Relaxed structures: amorphous SiO2/HfO2 with an oxide layer of 75% W and 25% Cs

Each slab has the added oxide between SiO2 below and HfO2 above. Learned potentials melted, quenched and relaxed it. DFT then relaxed only its middle, for up to 12 steps.

A slab (Cs2Hf24O115Si24W6), relaxed in r2SCAN:
171
Lattice="10.5 0 0 0 10.5 0 0 0 31" pbc="T T F"
O 6.88 1.986 5.411
O 9.453 3.037 5.401
O 0.9 5.006 5.505
O 8.8 5.603 5.626
O 7.811 8.13 5.646
O 8.746 0.333 5.784
O 3.539 5.602 5.802
O 6.226 5.941 5.905
Si 8.409 1.913 5.987
Si 9.922 4.499 6.021
O 1.839 7.519 6.015
O 4.389 0.881 6.064
O 4.967 3.49 6.11
Si 7.684 6.596 6.248
Si 5.539 1.998 6.334
Si 2.026 5.938 6.268
O 10.185 8.838 6.334
O 2.057 10.131 6.316
Si 4.941 5.082 6.421
Si 8.664 9.329 6.395
Si 1.22 8.806 6.758
Si 3.386 0.126 7.105
O 8.416 2.32 7.558
O 10.035 4.465 7.65
O 3.985 9.291 7.791
O 5.978 1.661 7.88
O 1.813 5.718 7.869
O 7.998 6.759 7.862
O 8.048 9.364 7.915
O 4.933 5.23 8.024
O 3.024 1.074 8.349
O 1.68 3.224 8.447
O 1.264 8.725 8.379
Si 0.859 4.606 8.564
O 5.887 7.891 8.573
Si 7.259 2.281 8.674
Si 7.469 8.053 8.714
Si 4.512 8.521 9.092
Si 2.788 2.376 9.239
O 6.754 3.709 9.259
Si 5.258 4.344 9.326
O 4.167 3.172 9.463
O 3.582 7.297 9.624
O 10.132 10.422 9.58
Si 0.731 9.236 9.796
O 7.863 1.416 9.882
O 0.501 4.897 10.113
O 7.767 8.186 10.292
O 4.821 9.452 10.395
Si 9.172 0.78 10.578
O 5.157 5.332 10.597
O 0.071 7.998 10.604
O 2.211 2.032 10.686
O 1.939 9.772 10.735
Si 3.946 6.371 10.922
O 10.083 1.917 11.264
O 2.673 5.528 11.379
Si 1.155 5.053 11.609
O 8.582 10.304 11.72
Si 1.092 2.116 11.845
Si 7.861 8.859 11.771
Si 4.836 8.948 11.954
O 4.505 7.367 12.053
Si 10.473 7.716 12.211
O 1.114 3.639 12.405
O 0.298 6.149 12.438
Si 2.045 9.901 12.369
O 6.393 9.083 12.453
O 8.902 7.941 12.632
O 3.632 9.728 12.737
O 1.488 0.87 12.819
O 1.022 8.743 12.931
Cs 7.764 4.735 13.575
O 2.8 6.301 14.344
O 9.285 2.669 14.84
Cs 8.5 10.107 15.371
O 5.436 6.402 15.453
O 8.06 7.036 15.512
W 3.721 5.966 15.76
O 1.371 2.453 16.168
O 3.586 4.228 16.175
W 10.098 2.849 16.401
O 7.034 4.613 16.504
W 7.114 6.318 16.785
O 0.56 9.845 16.812
O 9.956 4.516 17.099
O 3.288 7.06 17.118
O 6.916 0.603 17.499
O 9.444 1.689 17.486
Hf 2.81 2.809 17.542
O 0.262 7.265 17.73
O 4.415 10.099 17.767
O 4.674 2.18 17.904
O 6.017 7.488 17.917
O 8.258 6.393 18.242
W 0.355 8.959 18.263
Hf 4.197 8.326 18.465
W 5.654 0.817 18.626
O 1.989 1.204 18.743
O 2.198 4.155 18.667
O 9.049 9.032 18.68
Hf 10.143 5.539 18.929
O 2.169 8.711 18.974
Hf 7.547 7.979 19.657
O 6.016 9.566 19.779
O 6.472 1.947 19.895
O 10.434 3.811 19.934
O 1.256 6.29 19.893
O 0.496 10.021 20.127
O 4.018 0.71 20.253
O 4.137 7.817 20.399
W 2.179 0.766 20.477
O 9.192 6.408 20.52
O 4.145 4.622 20.607
Hf 2.183 4.628 20.7
O 6.674 6.433 20.691
O 2.109 2.478 21.015
Hf 1.993 7.856 20.975
O 8.218 8.736 21.361
O 2.784 9.73 21.627
O 8.667 1.324 21.685
Hf 6.985 2.467 21.709
Hf 10.259 2.824 21.685
Hf 4.823 6.11 21.704
Hf 4.869 9.708 21.705
O 8.522 3.935 21.794
O 2.789 6.32 21.894
Hf 9.723 9.875 21.851
Hf 8.095 5.835 22.025
O 0.687 0.93 22.189
O 5.907 0.871 22.327
O 0.838 4.37 22.34
O 0.501 8.247 22.251
O 6.211 4.571 22.357
O 5.673 8.024 22.405
O 9.811 2.718 23.95
O 4.562 2.723 23.958
O 4.562 6.223 23.957
O 9.81 6.221 23.95
O 4.563 9.725 23.958
O 9.812 9.723 23.954
O 1.842 2.724 24.145
O 1.841 6.222 24.15
O 1.843 9.722 24.149
O 7.091 2.725 24.151
O 7.091 6.226 24.157
O 7.092 9.727 24.152
Hf 0.727 0.972 24.431
Hf 5.977 0.976 24.441
Hf 0.729 4.471 24.432
Hf 5.979 4.475 24.442
Hf 0.729 7.972 24.433
Hf 5.98 7.976 24.44
Hf 3.313 2.722 25.541
Hf 8.567 2.722 25.539
Hf 3.315 6.221 25.542
Hf 8.569 6.223 25.541
Hf 3.315 9.722 25.541
Hf 8.566 9.725 25.541
O 4.612 0.972 25.918
O 9.865 0.973 25.91
O 4.613 4.474 25.916
O 9.865 4.471 25.907
O 4.613 7.972 25.913
O 9.865 7.968 25.909
O 2.17 0.975 25.957
O 7.421 0.976 25.965
O 2.17 4.472 25.962
O 7.423 4.473 25.968
O 2.171 7.973 25.963
O 7.423 7.979 25.967

A slab (Cs2Hf24O115Si24W6), relaxed in r2SCAN:
171
Lattice="10.5 0 0 0 10.5 0 0 0 31" pbc="T T F"
O 8.882 0.385 5.14
O 0.942 1.291 5.234
O 3.593 0.827 5.367
O 0.524 9.231 5.363
O 6.196 0.616 5.452
O 0.556 6.672 5.594
Si 10.387 0.167 5.72
O 7.774 2.646 5.933
O 2.601 3.229 5.875
Si 7.65 1.052 5.986
Si 2.325 1.642 5.976
O 9.667 4.363 6.091
O 2.803 8.039 6.099
Si 1.197 8.036 6.215
O 5.389 7.23 6.282
Si 4.857 0.524 6.351
O 7.023 5.058 6.356
Si 8.195 3.984 6.712
O 4.294 5.002 6.687
Si 0.125 5.529 6.661
Si 5.708 5.776 6.944
Si 4.173 8.086 6.96
Si 2.924 4.26 7.09
O 4.696 9.592 7.052
O 10.269 0.291 7.33
O 1.544 5.079 7.321
O 7.701 0.554 7.538
O 2.305 1.253 7.579
O 4.858 1.587 7.609
O 9.619 6.216 7.755
O 0.794 8.129 7.813
O 8.791 8.791 8.235
Si 8.999 10.402 8.24
O 8.339 3.732 8.309
Si 3.509 1.893 8.486
O 3.242 3.494 8.495
O 5.988 5.991 8.531
O 3.883 7.493 8.453
Si 9.894 7.629 8.491
O 0.111 2.857 9.434
Si 4.762 6.612 9.504
Si 9.171 3.607 9.648
O 9.147 0.359 9.799
O 4.007 1.309 9.91
O 10.049 7.442 10.082
O 3.815 5.556 10.349
O 9.438 4.967 10.419
O 1.661 0.863 10.501
O 5.449 7.686 10.512
O 8.192 2.679 10.556
Si 0.964 2.326 10.737
Si 3.152 0.503 11.016
Si 8.909 1.324 11.09
O 2.063 3.453 11.101
Si 10.243 6.192 11.09
O 1.321 5.936 11.242
O 3.554 9.448 11.165
Si 2.634 4.992 11.433
Si 4.848 8.599 11.716
O 10.29 1.877 11.782
O 7.943 0.737 12.206
O 8.241 8.614 12.311
O 5.883 9.71 12.289
Cs 6.115 3.825 12.369
O 3.38 1.213 12.46
O 9.503 6.378 12.51
O 3.233 4.978 12.897
O 4.488 7.555 12.884
Si 7.395 9.876 12.864
Si 8.435 7.312 13.273
O 6.955 6.624 13.468
Si 5.456 6.976 14.082
W 3.53 1.417 14.297
O 7.622 9.941 14.461
O 4.137 3.059 14.641
O 1.554 3.893 14.621
O 9.058 7.784 14.679
O 4.719 0.22 14.832
O 4.809 5.731 14.823
O 7.309 3.659 14.994
W 2.971 4.801 15.008
O 5.649 8.283 15.034
O 2.071 1.112 15.116
O 2.095 6.5 15.217
O 9.682 0.382 15.773
W 8.894 9.369 15.816
O 2.838 8.92 15.907
W 4.508 9.146 16.268
O 10.482 8.552 16.595
W 7.037 3.747 16.699
W 1.212 7.172 16.727
O 3.099 4.46 16.754
Cs 0.491 2.661 17.202
O 5.332 3.542 17.151
O 0.261 5.823 17.17
O 7.831 9.248 17.252
O 4.678 0.067 17.397
O 7.638 5.291 17.423
O 4.81 7.826 17.421
O 7.837 2.332 17.497
O 2.267 7.428 18.096
Hf 4.218 3.845 18.974
O 8.953 0.365 19.341
O 3.047 2.095 19.318
O 5.562 5.339 19.294
Hf 4.333 7.149 19.309
O 8.921 7.338 19.31
Hf 4.521 0.551 19.398
Hf 7.785 9.084 19.395
Hf 7.585 1.911 19.541
O 5.634 2.408 19.484
O 3.035 5.472 19.466
Hf 7.538 5.817 19.471
O 8.404 3.864 19.637
O 6.356 7.657 19.63
O 3.56 9.174 19.612
O 6.433 0.064 19.719
O 0.342 2.154 20.451
O 0.319 5.55 20.523
O 0.448 9.102 20.456
Hf 10.026 0.337 21.113
Hf 9.889 3.85 21.109
Hf 10.009 7.359 21.108
O 3.892 3.8 21.209
O 3.957 0.507 21.337
Hf 2.377 2.156 21.324
O 3.935 7.248 21.29
Hf 2.425 9.103 21.313
O 8.39 1.982 21.445
Hf 2.334 5.531 21.374
O 8.327 5.751 21.414
O 8.473 9.093 21.369
O 1.482 0.371 21.843
O 1.469 7.344 21.851
O 1.393 3.826 21.96
O 5.884 2.105 22.638
O 5.867 5.596 22.63
O 5.875 9.103 22.635
O 9.353 0.311 23.081
Hf 4.886 3.844 23.136
O 9.294 3.865 23.054
O 9.355 7.374 23.079
Hf 4.926 0.363 23.189
O 3.393 2.131 23.202
O 3.399 5.578 23.198
Hf 4.919 7.342 23.173
O 3.401 9.098 23.171
Hf 7.814 2.102 23.457
Hf 7.813 5.606 23.457
Hf 7.814 9.103 23.46
O 6.924 0.353 24.082
O 0.899 2.093 24.114
O 6.926 3.854 24.075
O 0.898 5.599 24.116
O 6.923 7.353 24.084
O 0.898 9.097 24.125
Hf 10.336 0.351 24.83
Hf 10.338 3.852 24.817
Hf 10.336 7.352 24.826
O 3.976 0.349 25.003
Hf 2.65 2.098 25.05
O 3.978 3.853 25.002
O 3.98 7.352 25.013
Hf 2.651 5.6 25.052
Hf 2.651 9.097 25.055
O 9.122 2.101 25.176
O 9.12 5.595 25.172
O 9.119 9.097 25.183
O 1.61 0.352 25.899
O 1.611 3.846 25.89
O 1.609 7.346 25.897

A slab (Cs2Hf24O115Si24W6), relaxed in r2SCAN:
171
Lattice="10.5 0 0 0 10.5 0 0 0 31" pbc="T T F"
O 8.595 2.858 5.373
O 0.786 3.398 5.549
O 10.207 0.818 5.638
O 5.875 2.416 5.695
O 2.65 5.409 5.712
O 3.262 2.797 5.848
O 3.583 8.041 5.921
O 1.741 9.798 5.914
Si 10.053 2.413 5.976
O 4.184 0.282 6.134
Si 7.246 3.088 6.274
Si 2.167 3.931 6.253
O 9.866 8.601 6.332
Si 4.482 1.883 6.379
Si 0.245 10.005 6.448
O 5.073 6.066 6.486
Si 3.532 6.531 6.525
O 7.477 7.368 6.523
Si 3.209 9.513 6.509
O 7.181 4.684 6.557
Si 6.567 6.095 7.06
Si 8.673 8.107 7.356
O 10.048 2.59 7.586
O 7.49 2.323 7.684
O 2.063 4.099 7.887
O 4.572 2.184 7.968
O 2.935 6.519 8.046
O 0.291 10.341 8.038
O 3.147 9.309 8.111
O 8.343 9.506 8.15
Si 8.811 2.454 8.606
O 8.938 7.068 8.625
O 6.499 6.269 8.681
Si 2.335 5.307 8.958
Si 9.527 10.202 9.048
Si 4.889 1.657 9.443
O 4.914 0.04 9.511
O 9.021 1.155 9.53
O 8.814 3.76 9.522
Si 3.686 9.486 9.607
Si 7.672 6.809 9.67
O 0.974 5.713 9.759
O 6.297 2.179 10.043
O 3.396 4.97 10.158
O 9.982 9.379 10.329
O 4.256 8.162 10.362
O 7.341 8.224 10.375
O 3.748 2.165 10.478
O 2.489 10.057 10.543
O 7.824 5.691 10.844
Si 8.554 4.246 11.029
Si 0.555 5.807 11.333
O 7.229 0.227 11.525
Si 6.791 1.789 11.554
O 9.975 4.643 11.728
O 0.04 7.27 11.719
Si 7.282 9.115 11.745
Si 3.365 5.144 11.779
Si 10.147 8.834 11.838
O 7.832 3.038 11.869
Si 4.487 7.975 11.979
Si 3.917 2.181 12.096
O 1.857 5.513 12.246
Si 2.367 10.069 12.173
O 4.327 6.368 12.272
O 5.932 8.549 12.445
O 5.461 1.857 12.501
O 3.663 3.735 12.545
O 8.684 8.868 12.545
O 0.823 9.714 12.548
O 2.878 1.054 12.687
O 3.341 8.876 12.709
O 8.657 1.038 13.97
Cs 10.217 3.56 14.938
O 5.219 8.614 15.22
O 6.188 0.624 15.548
W 8.028 0.595 15.533
O 7.085 5.525 15.58
O 1.727 8.606 15.634
Cs 3.708 5.556 15.976
O 8.503 9.427 16.07
O 3.828 0.68 16.428
W 5.062 9.749 16.488
O 8.72 1.738 16.636
O 2.11 2.782 16.917
W 7.247 5.591 17.297
W 1.796 8.662 17.341
O 3.723 8.799 17.411
O 8.653 6.753 17.553
O 7.017 3.789 17.664
O 0.053 9.259 17.71
O 5.832 6.534 17.844
O 1.478 6.915 17.806
O 6.364 9.634 17.78
W 3.126 1.728 17.854
Hf 8.561 8.789 18.044
O 1.932 0.115 18.142
O 4.558 2.795 18.164
O 8.873 10.384 19.316
O 4.217 0.654 19.444
Hf 6.191 3.378 19.5
O 2.269 2.22 19.57
O 7.375 5.245 19.574
O 7.223 8.309 19.646
O 6.77 1.395 19.694
O 10.11 4.717 19.723
O 9.816 8.066 19.693
O 1.792 8.486 19.687
Hf 0.467 10.135 19.724
O 1.992 4.764 19.754
O 4.832 4.965 19.78
O 10.368 1.755 19.893
Hf 0.847 6.614 19.9
O 4.654 8.337 19.918
Hf 5.882 10.063 19.956
Hf 5.939 6.696 20.125
W 0.808 3.323 20.355
Hf 8.429 1.216 20.98
O 7.626 3.193 21.078
Hf 3.402 1.382 21.206
Hf 8.607 4.998 21.226
Hf 3.178 8.569 21.237
O 2.043 10.375 21.225
Hf 3.467 4.901 21.251
O 2.254 6.685 21.333
Hf 8.562 8.403 21.287
O 4.662 3.073 21.521
O 7.303 10.097 21.496
O 7.415 6.686 21.606
O 9.917 10.092 21.63
O 2.04 3.21 21.739
O 10.031 6.58 21.658
O 4.642 10.206 21.715
O 10.063 3.36 21.757
O 4.707 6.56 21.756
O 3.553 1.397 23.357
O 8.804 1.403 23.351
O 3.549 4.9 23.355
O 8.798 4.902 23.352
O 3.552 8.4 23.358
O 8.801 8.394 23.354
O 6.081 1.397 23.544
O 6.077 4.897 23.545
O 6.078 8.397 23.546
O 0.829 1.395 23.553
O 0.827 4.897 23.557
O 0.829 8.391 23.556
Hf 4.963 3.146 23.836
Hf 10.214 3.146 23.839
Hf 4.962 6.647 23.834
Hf 10.213 6.644 23.845
Hf 4.962 10.147 23.839
Hf 10.216 10.144 23.838
Hf 2.3 1.394 24.942
Hf 7.55 1.397 24.934
Hf 2.301 4.894 24.943
Hf 7.547 4.896 24.936
Hf 2.3 8.393 24.945
Hf 7.548 8.395 24.937
O 3.593 3.146 25.308
O 8.841 3.149 25.307
O 3.596 6.647 25.311
O 8.842 6.646 25.316
O 3.594 10.149 25.314
O 8.842 10.149 25.305
O 1.152 3.145 25.369
O 6.4 3.146 25.362
O 1.153 6.644 25.375
O 6.401 6.647 25.36
O 1.151 10.143 25.367
O 6.401 10.147 25.363

A slab (Cs2Hf24O115Si24W6), relaxed in r2SCAN:
171
Lattice="10.5 0 0 0 10.5 0 0 0 31" pbc="T T F"
O 2.804 2.815 5.5
O 8.186 3.61 5.482
O 5.684 2.677 5.648
O 4.209 0.537 5.711
O 9.304 6.249 5.738
O 0.268 4.088 5.821
O 7.726 0.898 5.865
O 0.856 7.983 5.923
Si 4.201 2.12 6.073
O 6.186 9.282 6.144
Si 7.235 2.443 6.156
Si 9.264 4.665 6.155
O 3.549 8.567 6.231
O 8.827 8.846 6.164
Si 1.425 3.113 6.392
Si 9.853 7.605 6.474
Si 4.667 9.713 6.532
Si 7.643 9.903 6.557
O 0.707 1.694 6.786
Si 2.077 8.446 6.906
O 1.689 9.894 7.511
O 4.124 2.274 7.679
O 8.797 4.752 7.709
O 7.365 2.613 7.778
O 1.978 3.761 7.777
Si 0.971 0.713 8.069
O 2.145 7.383 8.139
O 10.065 7.369 8.101
O 4.688 10.034 8.12
O 7.71 10.076 8.168
Si 2.926 2.761 8.646
Si 7.881 3.848 8.696
O 10.11 0.345 8.831
O 1.993 1.491 9.076
Si 0.854 7.152 9.104
O 6.582 4.737 9.15
Si 8.791 10.15 9.474
Si 4.517 10.424 9.644
O 0.583 5.771 9.839
O 5.326 1.288 9.947
O 8.655 3.388 10.034
O 3.262 3.422 10.096
O 1.263 8.335 10.08
O 5.981 7.102 10.262
O 3.121 10.217 10.37
O 7.912 0.618 10.472
Si 6.238 5.511 10.537
O 9.33 8.994 10.485
O 5.615 9.602 10.761
Si 6.424 0.669 10.997
Si 2.323 8.982 11.089
O 4.843 5.061 11.197
O 3.603 7.986 11.347
Si 5.237 8.009 11.387
Si 3.446 4.295 11.478
O 7.51 5.212 11.512
Si 0.621 5.685 11.473
Si 8.62 4.013 11.554
O 2.164 5.267 11.753
O 10.101 4.52 11.938
Si 10.135 8.713 12.015
O 0.102 7.084 12.071
O 1.214 9.451 12.163
O 6.153 1.323 12.396
O 8.223 2.888 12.63
O 5.83 7.706 12.802
O 3.634 3.548 12.917
O 9.24 9.13 13.191
Si 6.932 2.33 13.447
O 6.033 3.599 13.834
O 4.536 5.758 14.137
Si 4.536 4.136 14.217
O 3.923 8.958 14.153
Cs 2.239 0.978 14.324
W 4.918 7.606 14.582
O 7.228 1.404 14.69
O 6.35 8.058 15.417
O 4.07 3.574 15.638
Cs 9.271 7.492 15.572
O 0.237 0.355 16.223
O 3.91 7.266 16.241
O 5.239 0.022 16.46
Hf 6.944 1.199 16.598
O 8.303 2.746 16.746
O 2.656 9.546 16.974
O 0.107 4.551 17.326
O 8.264 10.332 17.269
O 3.163 1.643 17.365
O 2.791 5.332 17.619
Hf 3.96 3.51 17.737
O 5.255 5.434 17.703
W 3.889 10.497 17.666
W 10 0.122 17.759
O 5.753 2.219 17.853
O 8.065 5.176 17.948
W 9.168 3.729 18.012
W 4.016 6.821 17.997
O 0.274 8.933 18.14
O 4.741 8.611 18.342
O 9.996 1.815 18.417
Hf 1.314 5.181 19.147
O 2.475 3.508 19.223
O 2.539 7.138 19.181
Hf 6.592 5.203 19.422
O 4.289 0.411 19.537
O 7.673 3.25 19.478
O 7.432 7.141 19.597
O 4.952 3.685 19.739
O 10.106 4.045 19.7
O 1.749 10.227 19.687
O 4.942 6.653 19.81
O 9.653 10.121 19.827
O 6.881 10.479 19.799
O 10.48 7.025 19.872
Hf 5.995 1.837 20.034
Hf 6.106 8.608 20.135
W 0.591 8.818 20.116
O 2.115 5.279 21.02
Hf 3.328 3.528 21.211
O 7.467 5.187 21.214
Hf 3.069 0.197 21.254
Hf 8.854 3.461 21.312
Hf 3.417 6.875 21.297
Hf 8.73 6.885 21.27
Hf 8.422 0.116 21.368
O 1.998 8.524 21.384
O 2.192 1.87 21.469
O 7.347 1.86 21.512
O 4.69 1.753 21.645
O 4.644 8.701 21.573
O 7.486 8.7 21.593
O 9.999 8.748 21.722
O 9.812 1.71 21.766
O 4.503 5.229 21.855
O 9.855 5.265 21.858
O 3.481 0 23.404
O 3.477 3.489 23.4
O 8.728 3.497 23.403
O 3.483 6.995 23.399
O 8.731 6.993 23.405
O 8.732 10.493 23.404
O 0.756 3.494 23.6
O 6.006 3.492 23.597
O 0.758 6.992 23.593
O 6.008 6.995 23.601
O 0.758 10.493 23.602
O 6.01 10.494 23.595
Hf 4.891 1.742 23.888
Hf 10.144 1.743 23.888
Hf 4.895 5.243 23.883
Hf 10.142 5.243 23.888
Hf 4.896 8.745 23.885
Hf 10.144 8.742 23.888
Hf 2.229 3.492 24.987
Hf 7.477 3.492 24.988
Hf 2.23 6.991 24.983
Hf 7.481 6.992 24.991
Hf 2.23 10.493 24.989
Hf 7.479 10.493 24.987
O 1.081 1.744 25.415
O 3.523 1.745 25.363
O 6.33 1.742 25.414
O 8.771 1.746 25.359
O 1.083 5.246 25.413
O 3.524 5.242 25.353
O 6.332 5.243 25.412
O 8.774 5.245 25.363
O 1.083 8.74 25.414
O 3.524 8.745 25.355
O 6.333 8.747 25.416
O 8.774 8.743 25.361

A slab (Cs2Hf24O115Si24W6), relaxed in r2SCAN:
171
Lattice="10.5 0 0 0 10.5 0 0 0 31" pbc="T T F"
O 7.322 1.73 5.443
O 6.641 9.567 5.523
O 9.236 10.458 5.552
O 7.495 7.1 5.709
O 0.609 8.67 5.668
O 7.77 4.581 5.761
O 1.306 0.767 5.912
Si 7.697 0.242 5.996
O 10.034 6.24 5.975
O 4.83 7.526 6.111
O 2.22 6.694 6.169
Si 0.179 10.134 6.207
Si 7.357 3.101 6.35
Si 6.352 8.117 6.255
O 3.028 2.708 6.382
Si 8.454 5.959 6.351
O 4.219 4.967 6.471
Si 0.727 7.261 6.469
Si 3.73 6.478 6.735
O 5.844 3.1 6.967
Si 1.938 1.7 7.084
Si 4.263 3.494 7.138
O 8.655 2.882 7.278
O 7.672 0.173 7.63
O 6.643 8.289 7.838
O 0.143 10.117 7.837
O 0.671 2.4 7.885
O 8.443 6.073 7.984
O 0.541 7.594 8.069
O 2.887 0.908 8.17
O 3.634 6.554 8.333
Si 9.725 2.888 8.466
Si 7.491 9.409 8.639
O 3.903 3.24 8.73
Si 0.024 8.908 8.917
O 10.012 4.357 9.101
O 8.904 8.822 9.145
Si 3.415 1.83 9.409
Si 9.068 5.632 9.446
O 9.277 1.85 9.617
Si 4.094 7.12 9.758
O 4.136 8.744 9.939
O 6.561 9.898 9.853
O 4.514 0.932 10.147
O 5.546 6.566 10.162
O 10.031 6.582 10.353
O 0.736 8.833 10.376
O 2.277 2.217 10.473
O 7.814 5.419 10.476
Si 5.085 9.967 10.49
O 3.008 6.369 10.674
Si 9.053 1.645 11.237
Si 6.786 6.455 11.173
Si 0.185 7.64 11.383
O 7.447 7.922 11.353
O 8.846 10.482 11.445
Si 1.522 2.722 11.79
O 0.052 2.11 11.873
O 7.898 2.444 11.879
O 1.698 4.346 11.917
Si 2.378 5.808 12.022
Si 8.327 9.109 12.11
O 5.195 9.896 12.095
O 1.236 6.906 12.374
O 9.684 8.284 12.479
O 6.182 5.914 12.624
O 2.369 2.16 13.1
O 3.535 5.867 13.164
O 7.43 9.365 13.435
Si 5.801 9.448 13.526
Si 4.992 6.411 13.634
O 5.114 7.991 13.828
Cs 6.623 2.969 14.082
O 5.469 10.466 14.687
O 1.482 0.103 14.934
W 2.16 1.677 14.867
O 5.086 5.729 15.133
O 3.772 1.711 15.597
O 1.025 2.863 15.612
Cs 0.11 7.84 15.62
Hf 5.278 0.31 16.659
O 7.171 1.398 16.743
W 4.384 5.072 16.746
O 2.654 4.616 16.855
O 3.496 9.76 16.911
O 5.253 3.641 17.012
O 6.15 9.063 17.241
O 8.059 6.752 17.343
O 8.824 9.411 17.445
Hf 1.06 3.452 17.64
O 7.81 3.959 17.577
O 2.007 1.508 17.767
O 9.887 2.04 17.814
O 10.439 5.024 17.864
W 8.094 2.272 18.031
W 7.613 8.382 18.108
O 4.674 6.089 18.162
O 1.066 9.265 18.165
O 4.749 1.29 18.333
W 2.481 10.34 18.279
Hf 8.818 5.496 18.889
O 7.191 1.441 19.423
O 9.301 7.485 19.47
O 6.853 6.685 19.572
O 1.301 3.329 19.688
O 9.012 3.389 19.719
O 3.577 9.946 19.684
O 7.314 9.143 19.775
O 6.461 3.827 19.928
O 9.379 0.188 19.97
Hf 5.173 2.172 20.048
O 3.976 3.858 20.021
O 1.637 7.465 19.997
O 1.323 0.32 20.125
Hf 5.355 5.472 20.131
Hf 10.489 8.986 20.157
Hf 10.362 1.893 20.388
O 8.739 5.488 21.046
O 3.782 6.065 21.221
Hf 7.754 0.106 21.341
Hf 7.733 7.453 21.344
O 3.628 1.775 21.351
Hf 2.417 3.65 21.354
Hf 7.827 3.697 21.463
Hf 2.738 10.476 21.511
W 2.439 7.214 21.556
O 9.08 8.916 21.698
O 6.339 1.841 21.803
O 8.922 1.937 21.794
O 3.601 8.607 21.805
O 1.424 5.492 21.927
O 6.334 5.473 21.922
O 1.145 8.912 21.928
O 1.132 2.128 21.957
O 6.478 8.989 21.993
O 2.316 0.196 23.569
O 7.565 0.197 23.559
O 2.314 3.695 23.566
O 7.563 3.699 23.559
O 2.316 7.2 23.565
O 7.564 7.196 23.557
O 5.037 0.2 23.752
O 10.29 0.197 23.759
O 5.033 3.697 23.751
O 10.288 3.699 23.759
O 5.038 7.198 23.759
O 10.286 7.2 23.753
Hf 6.153 1.949 24.038
Hf 6.151 5.447 24.04
Hf 0.901 5.451 24.044
Hf 0.906 8.948 24.049
Hf 6.154 8.949 24.038
Hf 0.905 1.948 24.051
Hf 8.817 0.196 25.145
Hf 3.567 3.696 25.148
Hf 8.814 3.697 25.145
Hf 3.567 7.197 25.149
Hf 8.814 7.197 25.144
Hf 3.572 0.197 25.15
O 2.273 1.949 25.526
O 7.521 1.95 25.512
O 7.517 5.448 25.516
O 2.269 5.452 25.517
O 2.275 8.947 25.524
O 7.522 8.949 25.513
O 4.717 1.948 25.568
O 9.962 1.947 25.572
O 4.712 5.444 25.569
O 9.96 5.45 25.568
O 9.963 8.945 25.572
O 4.718 8.951 25.568
